Relaxed point defects in ZnPSeS2 (C2/m)

Each is one defect in a periodic cell, named by the atoms that it adds and removes. Nearby atoms may have rearranged, and its site needn't be the most stable one. Unless it was free, the lattice is the bulk crystal's, which may come from another functional.

One interstitial Se atom (P10S20Se11Zn10, charge -4), relaxed in r2SCAN+rVV10:
51
Lattice="0 -10.396 0 8.1124 0 -6.6268 7.1598 -5.198 6.6109" pbc="T T T"
Zn 8.206 -8.682 -6.355
Zn 8.301 -1.792 -6.211
P 8.143 -5.212 -5.713
S 9.178 -6.834 -5.081
S 9.229 -3.643 -5.003
S 6.042 -8.708 -4.929
S 6.016 -1.688 -4.871
Se 9.224 -10.386 -4.801
Se 11.185 -10.407 -1.886
S 5.124 -6.875 -1.779
Se 8.165 -5.218 -1.781
S 5.133 -3.503 -1.741
Se 5.102 -10.401 -1.63
S 11.124 -6.884 -1.556
S 1.978 -1.608 -1.557
S 8.001 -12.124 -1.48
S 8.013 -8.699 -1.494
S 11.122 -3.517 -1.539
P 6.048 -5.197 -1.216
P 9.027 -10.412 -1.094
P 12.159 -5.203 -1.051
P 3.033 -10.398 -0.91
Zn 2.912 -6.952 -0.423
Zn 2.963 -3.445 -0.298
Zn 12.304 -12.127 -0.194
Zn 12.297 -8.672 -0.167
Zn 9.164 -6.938 -0.017
Zn 9.158 -3.48 -0.035
Zn 6.028 -8.657 0.121
Zn 6.033 -12.115 0.172
P 9.304 -10.413 1.013
P 6.163 -5.204 1.004
S 3.95 -8.207 1.196
P 12.273 -5.206 1.169
S 3.976 -2.118 1.294
S 10.325 -12.109 1.439
P 3.375 -10.359 1.35
S 10.304 -8.694 1.43
S 7.195 -6.89 1.5
S 7.214 -3.531 1.507
Se 13.23 -10.394 1.605
Se 4.142 -5.183 1.664
Se 10.154 -5.198 1.732
Se 7.184 -10.401 1.827
Se 5.142 -10.259 3.323
Se 9.098 -10.351 4.768
Se 6.068 -5.179 4.914
S 9.125 -14.016 4.989
S 6.257 -12.506 5.301
P 6.847 -10.356 5.26
S 6.281 -8.212 5.416

One interstitial Se atom (P10S20Se11Zn10, charge +1, atomic moments summing to 0.6 μB), loosely relaxed in r2SCAN+rVV10:
51
Lattice="0 -10.396 0 8.1124 0 -6.6268 7.1598 -5.198 6.6109" pbc="T T T"
P 8.166 -5.188 -5.543
S 9.17 -6.896 -5.118
S 9.155 -3.496 -5.077
Se 8.936 -10.538 -4.984
Se 6.081 -5.179 -4.899
Se 5.04 -10.471 -1.753
S 5.008 -6.771 -1.765
Se 8.164 -5.119 -1.809
Se 11.19 -10.381 -1.657
S 8.129 -12.06 -1.591
S 8.207 -8.619 -1.58
S 11.245 -6.886 -1.629
S 5.065 -3.458 -1.606
S 11.194 -3.451 -1.611
S 2.021 -1.671 -1.628
S 2.05 -8.629 -1.526
P 6.083 -5.144 -1.165
P 2.951 -10.376 -1.053
P 12.186 -5.149 -1.148
P 9.104 -10.388 -1.045
Zn 6.039 -8.561 -0.652
Zn 9.272 -6.849 -0.17
Zn 2.979 -6.75 -0.158
Zn 6.094 -12.12 -0.067
Zn 12.231 -12.119 0.007
Zn 12.168 -8.638 0.049
Zn 3.017 -3.423 -0.035
Zn 9.192 -3.416 -0.002
P 12.307 -5.161 1.049
P 6.232 -5.111 1.051
P 2.94 -10.552 1.152
P 9.253 -10.401 1.152
S 7.078 -3.333 1.492
S 13.279 -13.855 1.553
S 4.047 -12.173 1.579
S 10.242 -12.121 1.571
S 10.164 -8.669 1.624
S 13.193 -6.905 1.552
Se 10.205 -5.18 1.648
Se 5.663 -8.203 1.724
S 7.542 -6.538 1.665
Se 4.118 -5.293 1.66
Se 7.203 -10.62 1.87
S 3.453 -8.81 2.006
Se 9.152 -10.293 4.83
Se 6.155 -5.159 4.839
S 6.108 -12.08 5.016
S 6.079 -8.663 5.063
P 7.065 -10.372 5.506
Zn 7.089 -6.993 6.545
Zn 7.133 -13.833 6.583

One interstitial Se atom (P10S20Se11Zn10, charge +3, atomic moments summing to 0.7 μB), loosely relaxed in r2SCAN+rVV10:
51
Lattice="0 -10.396 0 8.1124 0 -6.6268 7.1598 -5.198 6.6109" pbc="T T T"
Zn 8.247 -1.892 -6.401
Zn 8.278 -8.491 -6.297
P 8.252 -5.237 -5.353
Se 9.144 -10.406 -4.864
S 9.319 -6.895 -4.881
S 9.224 -3.528 -4.906
Se 6.158 -5.348 -4.695
Se 4.98 -10.489 -1.9
S 11.182 -6.772 -1.847
S 8.221 -8.63 -1.651
Se 8.192 -5.208 -1.663
S 5.141 -3.486 -1.687
S 8.142 -12.041 -1.64
Se 11.286 -10.29 -1.648
S 11.162 -3.329 -1.635
S 5.115 -6.92 -1.538
P 2.914 -10.412 -1.15
P 12.056 -5.066 -1.219
P 9.152 -10.369 -1.129
P 6.086 -5.184 -1.116
Zn 6.146 -8.828 -0.373
Zn 9.398 -7.053 -0.18
Zn 3.013 -6.969 -0.171
Zn 3.089 -3.379 -0.24
Zn 6.091 -12.048 -0.075
Zn 9.151 -3.357 -0.055
Zn 12.194 -12.121 0.054
Zn 12.24 -8.909 0.347
P 12.261 -5.222 0.969
P 3.103 -10.417 1.053
P 9.189 -10.354 1.076
P 6.142 -4.935 1.056
S 4.102 -8.645 1.319
S 13.243 -6.934 1.442
S 13.222 -13.931 1.526
S 4.099 -12.085 1.531
S 7.158 -3.278 1.519
S 10.152 -12.057 1.596
Se 7.064 -10.218 1.613
S 10.14 -8.623 1.583
Se 10.156 -5.233 1.568
Se 4.022 -4.977 1.629
S 7.059 -6.665 1.776
Se 5.331 -7.008 3.242
Se 6.064 -5.197 4.668
Se 9.18 -10.432 4.89
S 9.035 -13.941 5.013
S 9.056 -6.929 5.035
S 6.169 -12.225 5.229
S 6.129 -8.812 5.333
P 7.151 -10.519 5.689

One interstitial Se atom (P10S20Se11Zn10, charge -1, atomic moments summing to 0.7 μB), loosely relaxed in r2SCAN+rVV10:
51
Lattice="0 -10.396 0 8.1124 0 -6.6268 7.1598 -5.198 6.6109" pbc="T T T"
P 8.175 -5.248 -5.559
Zn 8.045 -1.883 -5.527
S 9.17 -6.947 -5.088
Se 9.17 -10.261 -4.883
S 6.04 -8.68 -4.918
Se 6.087 -5.238 -4.889
S 9.321 -3.701 -4.821
S 5.829 -1.691 -4.727
Se 11.329 -10.232 -1.905
S 8.225 -12.124 -1.765
Se 5.134 -10.366 -1.764
Se 8.147 -5.212 -1.805
S 8.165 -8.671 -1.667
S 5.055 -6.891 -1.689
S 5.075 -3.505 -1.682
S 11.213 -6.852 -1.554
S 11.166 -3.473 -1.555
P 9.176 -10.393 -1.271
P 2.993 -10.401 -1.237
P 6.052 -5.213 -1.195
P 12.204 -5.153 -1.05
Zn 6.16 -12.224 -0.268
Zn 12.262 -12.004 -0.279
Zn 6.114 -8.632 -0.154
Zn 2.918 -6.932 -0.172
Zn 9.189 -6.943 -0.085
Zn 9.183 -3.488 -0.071
Zn 2.997 -3.369 -0.093
Zn 12.248 -8.586 0.032
Zn 15.112 -13.834 0.083
P 9.282 -10.443 0.897
P 3.123 -10.392 0.956
P 6.163 -5.223 0.999
P 12.223 -5.146 1.172
S 10.302 -12.104 1.388
Se 7.179 -10.567 1.442
S 4.022 -8.627 1.365
S 7.126 -3.495 1.445
S 4.068 -12.087 1.491
S 10.163 -8.715 1.469
S 7.139 -6.945 1.459
Se 4.095 -5.197 1.638
Se 10.097 -5.18 1.688
Se 5.832 -9.457 3.632
S 9.184 -13.905 4.89
Se 9.144 -10.312 4.883
S 9.244 -6.903 4.898
Se 6.131 -5.105 4.925
S 6.22 -12.212 5.178
P 6.985 -10.213 5.425
S 6.348 -8.122 5.803

One interstitial Se atom (P10S20Se11Zn10, charge -3, atomic moments summing to 0.6 μB), loosely relaxed in r2SCAN+rVV10:
51
Lattice="0 -10.396 0 8.1124 0 -6.6268 7.1598 -5.198 6.6109" pbc="T T T"
Zn 7.988 -8.726 -6.394
Zn 8.063 -1.953 -5.595
P 8.174 -5.258 -5.528
S 9.167 -6.954 -5.033
Se 6.091 -5.216 -4.911
Se 9.06 -10.347 -4.774
S 9.328 -3.741 -4.779
Se 11.564 -10.211 -2.08
Se 8.122 -5.247 -1.795
S 7.99 -12.176 -1.661
S 5.033 -6.903 -1.719
S 5.072 -3.539 -1.694
Se 5.062 -10.398 -1.637
S 1.962 -8.784 -1.555
S 7.977 -8.681 -1.624
S 11.182 -6.851 -1.62
S 11.14 -3.505 -1.629
S 2.024 -1.677 -1.567
P 9.069 -10.423 -1.46
P 6.011 -5.243 -1.196
P 12.164 -5.171 -1.068
P 2.973 -10.432 -0.948
Zn 12.246 -12.008 -0.425
Zn 2.869 -6.985 -0.18
Zn 2.988 -3.405 -0.159
Zn 12.299 -8.615 -0.136
Zn 9.14 -6.988 -0.124
Zn 9.137 -3.458 -0.133
Zn 6.056 -12.177 -0.043
Zn 6.072 -8.69 -0.004
P 9.314 -10.445 0.691
P 6.165 -5.247 1.008
S 10.387 -12.089 1.201
P 12.177 -5.172 1.162
P 3.196 -10.433 1.292
S 10.242 -8.735 1.285
S 4.056 -8.424 1.322
S 4.085 -1.985 1.421
S 7.169 -6.942 1.495
S 7.16 -3.538 1.466
Se 7.316 -10.536 1.619
S 13.127 -13.903 1.707
Se 4.118 -5.216 1.667
Se 10.054 -5.182 1.652
S 12.942 -6.918 1.839
Se 5.624 -9.822 3.52
Se 9.109 -10.357 4.873
Se 6.112 -5.143 4.977
S 6.275 -12.325 5.287
P 6.95 -10.25 5.45
S 6.419 -8.136 5.723

One interstitial Se atom (P10S20Se11Zn10, charge -5, atomic moments summing to 0.7 μB), relaxed in r2SCAN+rVV10:
51
Lattice="0 -10.396 0 8.1124 0 -6.6268 7.1598 -5.198 6.6109" pbc="T T T"
Zn 8.133 -8.628 -6.368
Zn 8.272 -1.83 -6.163
P 8.183 -5.213 -5.733
S 9.181 -6.848 -5.075
S 9.241 -3.644 -4.962
Se 9.011 -10.354 -4.865
Se 11.199 -10.423 -1.933
S 5.209 -6.895 -1.805
Se 8.198 -5.23 -1.773
S 5.206 -3.497 -1.73
Se 5.072 -10.41 -1.609
S 11.112 -6.903 -1.57
S 11.096 -3.533 -1.554
S 7.984 -12.136 -1.474
S 8.015 -8.722 -1.496
S 1.992 -1.639 -1.54
P 6.085 -5.207 -1.207
P 9.037 -10.435 -1.104
P 12.141 -5.215 -1.064
P 2.995 -10.404 -0.868
Zn 2.937 -7.014 -0.49
Zn 12.287 -12.115 -0.218
Zn 12.296 -8.706 -0.177
Zn 3.03 -3.411 -0.243
Zn 9.163 -6.953 -0.027
Zn 9.159 -3.484 -0.036
Zn 6.05 -8.688 0.108
Zn 6.055 -12.083 0.185
P 9.298 -10.431 1.008
P 6.179 -5.212 1.017
S 3.993 -8.178 1.147
P 12.225 -5.216 1.161
S 4.043 -2.084 1.338
S 10.343 -12.114 1.429
P 3.315 -10.33 1.423
S 10.312 -8.713 1.407
S 7.209 -6.903 1.511
S 7.231 -3.537 1.514
Se 13.255 -10.402 1.586
S 13.101 -13.896 1.687
Se 4.173 -5.167 1.689
Se 10.107 -5.211 1.714
S 13.084 -6.902 1.765
Se 7.189 -10.412 1.871
Se 5.144 -10.11 3.313
Se 9.288 -10.328 4.838
Se 6.032 -5.168 4.888
S 9.105 -14.034 4.955
P 6.915 -10.325 5.219
S 6.205 -12.493 5.274
S 6.256 -8.172 5.446

One interstitial S atom (P10S21Se10Zn10, charge +2), relaxed in r2SCAN+rVV10:
51
Lattice="0 -10.396 0 8.1124 0 -6.6268 7.1598 -5.198 6.6109" pbc="T T T"
P 8.09 -4.96 -5.602
S 9.083 -3.243 -5.245
S 9.586 -6.381 -5.018
Se 9.026 -9.905 -4.914
Se 6.084 -5.2 -4.899
S 8.964 -7.897 -3.853
Se 8.218 -5.156 -1.809
Se 11.186 -10.32 -1.681
S 5.237 -6.887 -1.716
S 11.179 -3.471 -1.707
S 8.189 -12.108 -1.595
Se 5.1 -10.34 -1.637
S 2.067 -8.632 -1.617
S 11.17 -6.929 -1.637
S 5.132 -3.419 -1.648
S 2.029 -1.647 -1.516
S 8.039 -8.74 -1.345
P 12.109 -5.192 -1.223
P 6.123 -5.144 -1.204
P 9.111 -10.424 -1
P 3.008 -10.338 -1.039
Zn 3.327 -6.931 -0.323
Zn 6.187 -12.148 -0.062
Zn 12.148 -12.144 -0.08
Zn 3.138 -3.4 -0.098
Zn 9.169 -6.883 -0.039
Zn 9.222 -3.441 -0.03
Zn 12.074 -8.613 0.074
Zn 6.166 -8.721 0.25
P 12.292 -5.182 0.964
P 6.246 -5.131 0.991
P 9.249 -10.429 1.183
P 3.161 -10.226 1.171
S 13.268 -13.864 1.382
S 13.33 -6.869 1.414
S 7.192 -6.835 1.548
S 7.202 -3.427 1.49
S 10.256 -12.134 1.605
S 4.104 -8.485 1.562
Se 4.149 -5.09 1.578
S 3.954 -11.953 1.743
S 10.165 -8.682 1.653
Se 10.232 -5.21 1.669
Se 7.136 -10.499 1.796
Se 6.08 -5.295 4.664
Se 9.227 -10.355 4.849
S 6.063 -8.811 4.8
S 6.12 -12.119 5.025
P 7.121 -10.405 5.444
Zn 7.058 -13.998 6.13
Zn 6.928 -7.132 6.212

One interstitial S atom (P10S21Se10Zn10, charge +4), loosely relaxed in r2SCAN+rVV10:
51
Lattice="0 -10.396 0 8.1124 0 -6.6268 7.1598 -5.198 6.6109" pbc="T T T"
Zn 8.234 -1.905 -6.415
Zn 8.255 -8.526 -6.315
P 8.278 -5.238 -5.454
S 9.341 -6.905 -4.983
S 9.352 -3.571 -5.01
Se 9.133 -10.452 -4.885
Se 6.214 -5.289 -4.711
S 11.227 -6.676 -1.975
Se 4.979 -10.47 -1.92
Se 11.277 -10.239 -1.682
S 11.173 -3.268 -1.657
S 8.15 -12.034 -1.619
S 8.206 -8.611 -1.624
Se 8.181 -5.201 -1.616
S 5.121 -6.932 -1.462
S 5.098 -3.514 -1.528
P 2.914 -10.436 -1.181
P 12.067 -4.98 -1.213
P 9.154 -10.344 -1.118
P 6.083 -5.206 -1.011
Zn 6.118 -8.865 -0.31
Zn 2.943 -7.104 -0.264
Zn 2.924 -3.335 -0.298
Zn 6.111 -12.055 -0.069
Zn 12.235 -12.046 0.028
Zn 9.162 -7.064 -0.001
Zn 9.184 -3.299 -0.035
Zn 12.237 -8.897 0.293
P 3.09 -10.474 1.029
P 12.27 -5.211 0.959
P 9.198 -10.349 1.088
P 6.308 -4.997 1.16
S 4.078 -8.718 1.347
S 13.221 -6.94 1.412
S 13.249 -13.916 1.493
S 4.097 -12.167 1.465
S 10.204 -12.038 1.582
Se 7.07 -10.249 1.641
S 10.152 -8.622 1.6
Se 10.17 -5.2 1.558
S 7.196 -3.284 1.607
S 7.129 -6.707 1.899
Se 4.177 -5.214 1.923
S 5.105 -6.794 3.287
Se 6.093 -5.226 4.676
Se 9.211 -10.443 4.854
S 9.029 -6.908 4.942
S 8.976 -13.979 4.994
S 6.146 -12.178 5.152
S 6.14 -8.742 5.229
P 7.143 -10.475 5.579

One interstitial S atom (P10S21Se10Zn10, charge -2), loosely relaxed in r2SCAN+rVV10:
51
Lattice="0 -10.396 0 8.1124 0 -6.6268 7.1598 -5.198 6.6109" pbc="T T T"
Zn 7.931 -8.671 -6.32
Zn 8 -1.949 -5.7
P 8.171 -5.253 -5.589
S 9.202 -6.933 -5.058
Se 9.148 -10.37 -4.85
S 5.967 -8.703 -4.855
Se 6.106 -5.228 -4.909
S 9.309 -3.697 -4.853
Se 11.557 -10.282 -2.051
Se 8.097 -5.225 -1.757
S 8.094 -12.145 -1.681
Se 5.142 -10.386 -1.691
S 8.067 -8.67 -1.636
S 5.012 -6.909 -1.613
S 11.164 -6.837 -1.592
S 5.035 -3.518 -1.606
S 11.144 -3.503 -1.576
P 9.147 -10.4 -1.368
P 2.992 -10.415 -1.224
P 6.004 -5.224 -1.133
P 12.173 -5.17 -1.037
Zn 12.256 -12.025 -0.331
Zn 12.275 -8.634 -0.2
Zn 2.891 -6.934 -0.174
Zn 6.134 -12.161 -0.084
Zn 9.149 -6.979 -0.066
Zn 9.149 -3.454 -0.074
Zn 2.922 -3.422 -0.13
Zn 6.123 -8.699 -0.013
P 9.319 -10.427 0.78
P 3.104 -10.431 0.972
P 6.137 -5.234 1.064
P 12.188 -5.18 1.189
S 10.346 -12.092 1.298
S 10.277 -8.725 1.334
S 4.001 -8.679 1.418
S 4.029 -12.154 1.464
S 7.114 -6.956 1.529
S 7.105 -3.503 1.513
Se 7.296 -10.483 1.622
Se 4.069 -5.234 1.686
Se 10.057 -5.185 1.676
S 12.974 -6.92 1.852
S 5.633 -10.018 3.631
Se 9.071 -10.338 4.819
S 9.187 -13.923 4.916
S 9.237 -6.905 4.884
Se 6.128 -5.151 5.028
S 6.269 -12.375 5.301
P 6.897 -10.283 5.364
S 6.377 -8.158 5.625

One interstitial S atom (P10S21Se10Zn10, charge -4), loosely relaxed in r2SCAN+rVV10:
51
Lattice="0 -10.396 0 8.1124 0 -6.6268 7.1598 -5.198 6.6109" pbc="T T T"
Zn 8.219 -8.676 -6.351
Zn 8.292 -1.781 -6.29
P 8.126 -5.209 -5.756
S 9.171 -6.82 -5.089
S 9.203 -3.631 -5.048
S 6.038 -8.705 -4.931
S 6.02 -1.691 -4.903
Se 9.207 -10.404 -4.797
Se 11.259 -10.391 -1.923
Se 8.156 -5.212 -1.792
S 5.108 -6.879 -1.747
S 5.121 -3.504 -1.741
Se 5.11 -10.4 -1.603
S 1.997 -8.799 -1.56
S 11.121 -6.87 -1.567
S 8.026 -12.113 -1.491
S 8.026 -8.692 -1.508
S 11.121 -3.512 -1.55
S 1.995 -1.594 -1.539
P 6.041 -5.193 -1.219
P 9.066 -10.398 -1.118
P 12.155 -5.194 -1.055
P 3.05 -10.392 -0.846
Zn 2.934 -6.929 -0.333
Zn 2.945 -3.454 -0.29
Zn 12.292 -12.116 -0.197
Zn 12.291 -8.668 -0.184
Zn 9.161 -6.94 -0.031
Zn 9.155 -3.474 -0.043
Zn 6.038 -12.099 0.182
Zn 6.031 -8.672 0.151
P 9.275 -10.399 1
P 6.163 -5.199 0.998
P 12.269 -5.202 1.164
S 3.978 -8.237 1.281
S 3.99 -2.136 1.311
S 10.295 -12.097 1.439
P 3.39 -10.381 1.426
S 10.288 -8.688 1.431
S 7.199 -6.88 1.495
S 7.21 -3.527 1.506
Se 13.22 -10.392 1.589
Se 4.135 -5.194 1.658
Se 10.153 -5.194 1.729
Se 7.162 -10.387 1.853
S 5.193 -10.347 3.369
Se 9.081 -10.372 4.753
Se 6.074 -5.186 4.917
P 6.812 -10.378 5.197
S 6.244 -12.516 5.288
S 6.255 -8.241 5.34

One interstitial S atom (P10S21Se10Zn10, charge +1, atomic moments summing to 0.6 μB), loosely relaxed in r2SCAN+rVV10:
51
Lattice="0 -10.396 0 8.1124 0 -6.6268 7.1598 -5.198 6.6109" pbc="T T T"
P 8.115 -4.902 -5.579
S 9.08 -3.17 -5.237
Se 9.077 -10.268 -5.063
S 9.529 -6.352 -4.952
Se 6.104 -5.166 -4.883
S 8.682 -7.645 -3.746
Se 8.214 -5.109 -1.761
Se 5.148 -10.315 -1.717
Se 11.205 -10.325 -1.697
S 5.24 -6.876 -1.72
S 11.153 -6.9 -1.658
S 11.195 -3.441 -1.678
S 2.087 -1.674 -1.691
S 8.191 -12.095 -1.574
S 5.12 -3.42 -1.637
S 8.044 -8.73 -1.322
P 3.037 -10.365 -1.183
P 12.11 -5.179 -1.219
P 6.111 -5.135 -1.184
P 9.132 -10.411 -1.004
Zn 3.306 -6.972 -0.319
Zn 6.151 -12.134 -0.055
Zn 3.123 -3.371 -0.054
Zn 12.21 -12.138 -0.025
Zn 12.088 -8.603 0.037
Zn 9.163 -6.88 -0.035
Zn 9.209 -3.418 -0.006
Zn 6.115 -8.735 0.247
P 3.095 -10.323 1.023
P 12.271 -5.194 0.967
P 6.229 -5.148 1.01
P 9.263 -10.418 1.184
S 13.282 -13.907 1.425
S 13.247 -6.904 1.42
S 4.026 -8.577 1.509
S 7.173 -6.861 1.546
S 7.174 -3.443 1.526
S 10.271 -12.122 1.613
S 4.064 -12.012 1.56
Se 4.128 -5.167 1.583
Se 10.197 -5.191 1.647
S 10.179 -8.68 1.653
Se 7.155 -10.494 1.804
Se 6.085 -5.258 4.687
S 6.101 -8.756 4.844
S 9.227 -13.846 4.921
Se 9.238 -10.357 4.893
S 6.174 -12.126 5.123
P 7.128 -10.368 5.482
Zn 7.152 -14.063 6.281
Zn 7.055 -7 6.285

One interstitial S atom (P10S21Se10Zn10, charge +3, atomic moments summing to 0.7 μB), relaxed in r2SCAN+rVV10:
51
Lattice="0 -10.396 0 8.1124 0 -6.6268 7.1598 -5.198 6.6109" pbc="T T T"
Zn 8.19 -1.884 -6.393
Zn 8.294 -8.482 -6.319
P 8.282 -5.219 -5.439
S 9.357 -6.872 -4.954
S 9.348 -3.542 -5.014
Se 9.143 -10.426 -4.898
Se 6.2 -5.249 -4.749
Se 4.992 -10.455 -1.888
Se 8.135 -5.137 -1.757
Se 11.258 -10.287 -1.69
S 8.146 -12.044 -1.618
S 8.168 -8.64 -1.642
S 10.987 -6.774 -1.601
S 5.043 -3.479 -1.555
S 11.152 -3.343 -1.588
S 5.109 -6.927 -1.547
P 2.91 -10.422 -1.199
P 9.134 -10.347 -1.12
P 6.056 -5.179 -1.124
P 11.965 -5.096 -1.081
Zn 6.139 -8.821 -0.261
Zn 2.987 -7.085 -0.263
Zn 2.89 -3.307 -0.316
Zn 6.124 -12.075 -0.071
Zn 12.217 -12.062 0.036
Zn 9.176 -6.952 -0.034
Zn 9.183 -3.317 -0.026
Zn 12.216 -8.823 0.237
P 3.098 -10.466 1.001
P 6.399 -5.097 1.032
P 9.217 -10.342 1.086
P 12.297 -5.174 1.078
S 4.087 -8.721 1.343
S 4.082 -12.17 1.446
S 13.301 -13.868 1.517
S 13.233 -6.921 1.52
S 7.367 -6.784 1.549
S 7.217 -3.347 1.541
S 10.209 -12.033 1.592
S 10.184 -8.63 1.594
Se 7.092 -10.29 1.655
Se 10.212 -5.126 1.699
Se 4.291 -5.307 1.865
S 5.125 -6.805 3.28
Se 5.969 -5.324 4.726
Se 9.197 -10.43 4.86
S 9.001 -6.88 4.924
S 8.994 -13.949 4.988
S 6.153 -12.18 5.167
S 6.139 -8.736 5.244
P 7.135 -10.469 5.603

One interstitial S atom (P10S21Se10Zn10, charge -1, atomic moments summing to 0.7 μB), loosely relaxed in r2SCAN+rVV10:
51
Lattice="0 -10.396 0 8.1124 0 -6.6268 7.1598 -5.198 6.6109" pbc="T T T"
Zn 8.008 -8.744 -6.357
Zn 8.052 -1.855 -6.012
P 8.159 -5.221 -5.619
S 9.169 -6.913 -5.107
S 9.257 -3.627 -4.958
Se 6.087 -5.198 -4.94
Se 9.165 -10.393 -4.845
Se 11.297 -10.357 -1.91
Se 8.119 -5.208 -1.767
S 8.128 -12.119 -1.667
Se 5.142 -10.376 -1.696
S 2.061 -1.683 -1.682
S 2.017 -8.709 -1.638
S 8.106 -8.659 -1.643
S 5.04 -6.899 -1.638
S 11.168 -6.856 -1.583
S 5.06 -3.493 -1.646
S 11.147 -3.496 -1.566
P 9.116 -10.384 -1.262
P 3.004 -10.397 -1.184
P 6.021 -5.201 -1.158
P 12.162 -5.173 -1.048
Zn 12.24 -12.093 -0.161
Zn 2.95 -6.917 -0.17
Zn 2.97 -3.44 -0.171
Zn 6.131 -12.154 -0.071
Zn 12.267 -8.626 -0.143
Zn 6.108 -8.652 -0.032
Zn 9.154 -6.947 -0.045
Zn 9.15 -3.461 -0.049
P 9.315 -10.396 0.88
P 3.133 -10.414 1.01
P 6.134 -5.209 1.039
P 12.208 -5.177 1.167
S 10.277 -12.094 1.401
S 10.268 -8.689 1.404
S 4.048 -12.153 1.472
S 4.042 -8.677 1.49
S 7.108 -6.928 1.519
S 7.107 -3.489 1.516
Se 7.278 -10.424 1.617
Se 4.05 -5.21 1.646
S 13.155 -13.886 1.709
Se 10.09 -5.181 1.702
S 13.076 -6.904 1.759
S 5.585 -10.394 3.736
Se 9.085 -10.361 4.792
Se 6.133 -5.165 5.014
S 6.234 -12.397 5.293
P 6.923 -10.313 5.358
S 6.314 -8.244 5.43

One interstitial S atom (P10S21Se10Zn10, charge -3, atomic moments summing to 0.6 μB), loosely relaxed in r2SCAN+rVV10:
51
Lattice="0 -10.396 0 8.1124 0 -6.6268 7.1598 -5.198 6.6109" pbc="T T T"
Zn 7.924 -8.608 -6.224
Zn 8.008 -1.975 -5.66
P 8.204 -5.234 -5.531
S 9.228 -6.936 -4.965
Se 9.151 -10.366 -4.863
Se 6.119 -5.242 -4.876
S 5.947 -8.709 -4.824
S 9.319 -3.667 -4.727
S 5.812 -1.72 -4.729
Se 11.701 -10.267 -2.116
S 8.044 -12.16 -1.668
Se 5.143 -10.387 -1.696
Se 8.078 -5.231 -1.744
S 8.023 -8.669 -1.637
S 4.988 -6.904 -1.588
S 11.159 -6.838 -1.586
S 5.006 -3.532 -1.591
S 11.137 -3.51 -1.573
P 9.128 -10.407 -1.432
P 2.99 -10.421 -1.263
P 5.983 -5.224 -1.111
P 12.183 -5.173 -1.042
Zn 12.337 -12.009 -0.39
Zn 12.359 -8.649 -0.232
Zn 2.795 -6.965 -0.185
Zn 6.116 -12.176 -0.086
Zn 9.158 -6.987 -0.088
Zn 2.845 -3.428 -0.074
Zn 9.157 -3.446 -0.093
Zn 6.117 -8.68 -0.018
P 9.333 -10.424 0.718
P 3.096 -10.416 0.935
P 6.133 -5.229 1.086
S 10.376 -12.078 1.24
P 12.192 -5.19 1.188
S 10.306 -8.732 1.276
S 4.026 -12.141 1.435
S 3.978 -8.654 1.369
S 7.119 -6.95 1.538
S 7.115 -3.5 1.519
Se 7.31 -10.477 1.595
Se 4.08 -5.224 1.727
Se 10.056 -5.188 1.658
S 5.654 -10.026 3.54
S 9.182 -13.941 4.859
Se 9.014 -10.334 4.892
S 9.25 -6.918 4.857
Se 6.118 -5.141 5.027
S 6.316 -12.499 5.272
P 6.797 -10.302 5.433
S 6.411 -8.077 5.632

One interstitial S atom (P10S21Se10Zn10, charge -5, atomic moments summing to 0.7 μB), loosely relaxed in r2SCAN+rVV10:
51
Lattice="0 -10.396 0 8.1124 0 -6.6268 7.1598 -5.198 6.6109" pbc="T T T"
Zn 8.174 -8.626 -6.326
Zn 8.258 -1.81 -6.306
P 8.165 -5.204 -5.783
S 9.178 -6.818 -5.063
S 9.199 -3.612 -5.031
Se 9.005 -10.4 -4.867
Se 11.271 -10.399 -1.968
Se 8.192 -5.212 -1.782
S 5.193 -6.895 -1.75
S 5.201 -3.494 -1.742
Se 5.084 -10.398 -1.575
S 1.989 -8.798 -1.563
S 11.103 -6.879 -1.584
S 11.101 -3.516 -1.567
S 8.011 -12.112 -1.486
S 8.016 -8.7 -1.511
S 2.003 -1.603 -1.545
P 6.083 -5.195 -1.204
P 9.069 -10.402 -1.129
P 12.139 -5.199 -1.071
P 3.014 -10.391 -0.805
Zn 2.973 -6.976 -0.325
Zn 2.988 -3.418 -0.272
Zn 12.28 -12.102 -0.215
Zn 12.285 -8.696 -0.208
Zn 9.16 -6.947 -0.044
Zn 9.157 -3.469 -0.047
Zn 6.045 -8.676 0.149
Zn 6.051 -12.082 0.182
P 9.263 -10.398 0.994
P 6.184 -5.197 1.016
P 12.222 -5.204 1.151
S 4.026 -8.235 1.284
S 4.039 -2.133 1.321
S 10.299 -12.087 1.429
S 10.293 -8.694 1.413
P 3.329 -10.383 1.492
S 7.221 -6.881 1.507
S 7.231 -3.521 1.517
Se 13.244 -10.392 1.565
S 13.095 -13.889 1.694
S 13.092 -6.903 1.71
Se 4.174 -5.19 1.688
Se 10.109 -5.196 1.709
Se 7.169 -10.385 1.876
S 5.176 -10.344 3.355
Se 9.286 -10.375 4.847
Se 6.038 -5.185 4.889
P 6.872 -10.378 5.144
S 6.21 -12.532 5.299
S 6.22 -8.228 5.332
